Relaxed structures from a DFT study of one Rh atom on free-standing monolayer h-BN with a single B vacancy, at 4% biaxial tension

They can include metastable forms and reference structures, such as a clean host or a free molecule. Learned potentials proposed many of the starting structures, and made any amorphous part.

A slab (B35N36Rh, net moment 2 μB), relaxed in r2SCAN+rVV10:
72
Lattice="15.5963 0 0 -7.7981 13.5068 0 0 0 14" pbc="T T F"
B 5.227 0 6.496
B 7.797 0.002 6.492
B 10.366 0 6.495
N 5.208 1.503 6.51
N 7.797 1.502 6.498
N 10.386 1.503 6.51
B 3.907 2.257 6.53
B 6.501 2.254 6.503
B 9.093 2.254 6.503
B 11.686 2.257 6.53
N -1.318 3.807 6.499
N 1.315 3.807 6.499
N 3.905 3.76 6.51
N 6.5 3.754 6.505
N 9.094 3.754 6.505
N 11.689 3.76 6.51
B -2.615 4.529 6.495
B -0.001 4.536 6.495
B 2.613 4.529 6.496
B 5.202 4.504 6.503
B 7.797 4.502 6.504
B 10.392 4.504 6.503
N -2.605 6.018 6.489
N -0.001 6.024 6.487
N 2.603 6.018 6.489
N 5.199 6.002 6.498
N 7.797 6 6.505
N 10.395 6.003 6.498
B 6.498 6.749 6.503
B 9.096 6.749 6.503
B -1.303 6.763 6.486
B 1.3 6.763 6.486
B 3.899 6.753 6.492
B 11.695 6.753 6.492
N -3.89 8.243 6.489
N 3.888 8.243 6.489
N 6.494 8.244 6.51
N 9.1 8.244 6.51
N -1.298 8.256 6.485
N 1.295 8.256 6.485
B -5.185 8.979 6.496
B -2.593 8.998 6.486
B -0.001 9.005 6.485
B 2.59 8.998 6.486
B 5.182 8.979 6.495
B 7.797 8.994 6.53
N -5.161 10.463 6.5
N -2.583 10.495 6.487
N -0.001 10.502 6.485
N 2.58 10.495 6.487
N 5.159 10.463 6.499
B -3.871 11.239 6.496
B 3.868 11.239 6.495
B -1.292 11.252 6.486
B 1.289 11.252 6.486
N -3.845 12.744 6.5
N 3.842 12.744 6.499
N -1.286 12.753 6.489
N 1.284 12.753 6.489
N 2.611 1.508 6.575
N 12.983 1.508 6.574
B -1.325 2.322 6.574
B 1.322 2.322 6.575
N 7.797 10.491 6.574
B -6.45 11.199 6.575
B 6.448 11.199 6.575
B -5.126 13.492 6.575
B 5.124 13.492 6.575
N -0.001 1.72 6.689
N -6.31 12.647 6.69
N 6.307 12.647 6.69
Rh -0.001 0.001 7.515
